Relaxed surfaces of EuMn2O5 (Pbam)

Miller indices refer to the conventional cell with roughly a = 7.4 Å, b = 8.6 Å, c = 5.7 Å. A slab's termination, or an adsorbate's site, needn't be the most stable one. Unless it was free, the lattice is the bulk crystal's, which may come from another functional.

A (201) slab (16 Eu, 32 Mn and 80 O atoms, net moment 112 μB), relaxed in r2SCAN:
128
Lattice="8.5551 0 0 0 13.5555 0 0 0 27.5135" pbc="T T F"
O 2.554 4.22 7.837
O 1.723 10.998 7.837
O 4.797 5.701 8.198
O 8.036 12.479 8.198
Eu 1.588 2.15 8.485
O 3.914 2.164 8.515
O 0.058 4.027 8.523
Mn 4.274 3.955 8.55
O 0.364 8.942 8.515
Eu 2.69 8.928 8.485
Mn 0.004 10.733 8.55
O 4.22 10.805 8.523
Mn 1.375 5.328 8.718
Mn 2.903 12.106 8.718
O 6.038 3.536 9.109
O 6.795 10.314 9.109
O 2.532 6.706 9.27
O 1.746 13.483 9.27
O 8.065 1.376 9.62
O 4.768 8.154 9.62
Mn 7.339 4.676 9.704
Mn 5.494 11.454 9.704
Eu 5.675 1.331 9.809
O 0.015 6.143 9.773
Mn 4.343 6.315 9.819
Eu 7.158 8.109 9.809
O 4.263 12.921 9.773
Mn 8.49 13.093 9.819
O 3.727 4.552 10.138
O 0.551 11.329 10.138
O 6.096 5.9 10.471
O 6.736 12.678 10.471
O 1.727 2.358 10.784
O 2.551 9.136 10.784
O 7.941 3.81 11.184
O 4.892 10.587 11.184
Mn 8.508 1.961 11.401
Mn 4.324 8.739 11.401
Eu 2.753 0.191 11.543
Eu 1.524 6.969 11.543
O 0.399 0.171 11.634
O 4.238 2.046 11.568
O 3.878 6.948 11.634
O 0.039 8.824 11.568
Mn 2.972 3.471 11.704
Mn 1.306 10.249 11.704
O 6.764 1.568 12.02
O 6.069 8.346 12.02
O 1.731 4.729 12.36
O 2.547 11.506 12.36
Mn 5.513 2.753 12.807
Eu 5.741 6.071 12.849
O 8.118 6.185 12.803
Mn 7.319 9.53 12.807
Eu 7.092 12.849 12.849
O 4.715 12.963 12.803
O 4.247 4.182 12.929
O 0.031 10.959 12.929
Mn 8.544 4.323 12.968
Mn 4.288 11.101 12.968
O 0.514 2.541 13.093
O 3.763 9.319 13.093
O 6.787 3.922 13.576
O 6.045 10.7 13.576
O 2.51 0.351 13.937
O 1.768 7.129 13.937
O 4.792 1.732 14.421
O 8.041 8.51 14.421
Mn 0.011 6.728 14.546
Mn 4.267 13.506 14.546
O 8.524 0.092 14.585
O 4.308 6.869 14.585
Mn 1.236 1.521 14.706
O 0.438 4.866 14.71
Eu 2.815 4.98 14.664
Mn 3.042 8.298 14.706
O 3.84 11.644 14.71
Eu 1.463 11.757 14.664
O 6.824 6.322 15.153
O 6.008 13.1 15.153
O 2.487 2.705 15.493
O 1.791 9.483 15.493
Mn 7.249 0.802 15.81
Mn 5.583 7.58 15.81
O 8.516 2.227 15.945
O 4.677 4.103 15.879
O 4.317 9.005 15.945
O 8.156 10.88 15.879
Eu 7.031 4.082 15.971
Eu 5.802 10.86 15.971
Mn 4.231 2.312 16.112
Mn 0.047 9.09 16.112
O 3.663 0.463 16.329
O 0.614 7.241 16.329
O 6.005 1.915 16.73
O 6.828 8.693 16.73
O 2.459 5.151 17.043
O 1.819 11.928 17.043
O 4.829 6.499 17.376
O 8.004 13.277 17.376
Eu 1.397 2.942 17.704
Mn 4.213 4.736 17.695
O 8.54 4.908 17.74
Eu 2.88 9.72 17.704
Mn 0.065 11.513 17.695
O 4.292 11.685 17.74
Mn 1.216 6.375 17.81
Mn 3.062 13.153 17.81
O 3.787 2.897 17.894
O 0.49 9.675 17.894
O 6.023 4.345 18.244
O 6.809 11.123 18.244
O 1.76 0.737 18.404
O 2.517 7.515 18.404
Mn 7.18 5.723 18.795
Mn 5.652 12.501 18.795
O 4.335 0.246 18.99
Mn 8.551 0.318 18.964
Eu 5.865 2.123 19.029
O 8.191 2.109 18.999
O 8.497 7.024 18.99
Mn 4.281 7.096 18.964
O 4.641 8.887 18.999
Eu 6.967 8.901 19.029
O 3.758 5.35 19.315
O 0.519 12.128 19.315
O 6.832 0.053 19.677
O 6.001 6.831 19.677

A (100) slab (8 Eu, 16 Mn and 40 O atoms, net moment 56 μB), relaxed in r2SCAN:
64
Lattice="5.6861 0 0 0 8.5551 0 0 0 28.8533" pbc="T T F"
O 0 3.853 7.798
O 2.843 3.806 7.857
Eu 0 1.614 8.057
O 1.456 6.067 8.337
O 4.23 6.067 8.337
Mn 2.843 7.228 8.355
O 1.578 0.058 8.711
O 4.109 0.058 8.711
Mn 1.442 4.319 8.911
Mn 4.244 4.319 8.911
Mn 2.843 1.282 9.527
O 1.426 2.514 9.665
O 4.26 2.514 9.665
Eu 0 7.062 9.894
O 0 4.723 10.128
O 2.843 4.825 10.183
O 0 0.423 11.387
O 2.843 0.486 11.401
Eu 0 2.807 11.565
Mn 2.843 5.495 11.844
O 1.457 6.751 11.825
O 4.229 6.751 11.825
O 1.607 4.289 12.594
O 4.079 4.289 12.594
Mn 1.463 8.528 12.552
Mn 4.223 8.528 12.552
O 1.441 1.73 13.292
O 4.245 1.73 13.292
Mn 2.843 2.99 13.276
Eu 0 5.73 13.644
O 2.843 7.972 13.689
O 0 8.086 13.725
O 0 3.808 15.129
Eu 0 1.453 15.21
O 2.843 3.695 15.164
O 1.441 6.008 15.561
O 4.245 6.008 15.561
Mn 2.843 7.268 15.578
O 1.607 0.011 16.259
O 4.079 0.011 16.259
Mn 1.463 4.25 16.301
Mn 4.223 4.25 16.301
Mn 2.843 1.217 17.009
O 1.457 2.473 17.028
O 4.229 2.473 17.028
Eu 0 7.085 17.289
O 0 4.7 17.467
O 2.843 4.764 17.452
O 0 0.446 18.725
O 2.843 0.548 18.671
Eu 0 2.784 18.96
O 1.426 6.791 19.189
O 4.26 6.791 19.189
Mn 2.843 5.559 19.327
Mn 1.442 0.041 19.943
Mn 4.244 0.041 19.943
O 1.578 4.336 20.142
O 4.109 4.336 20.142
O 1.456 1.79 20.517
O 4.23 1.79 20.517
Mn 2.843 2.951 20.498
Eu 0 5.892 20.796
O 2.843 8.084 20.996
O 0 8.131 21.056
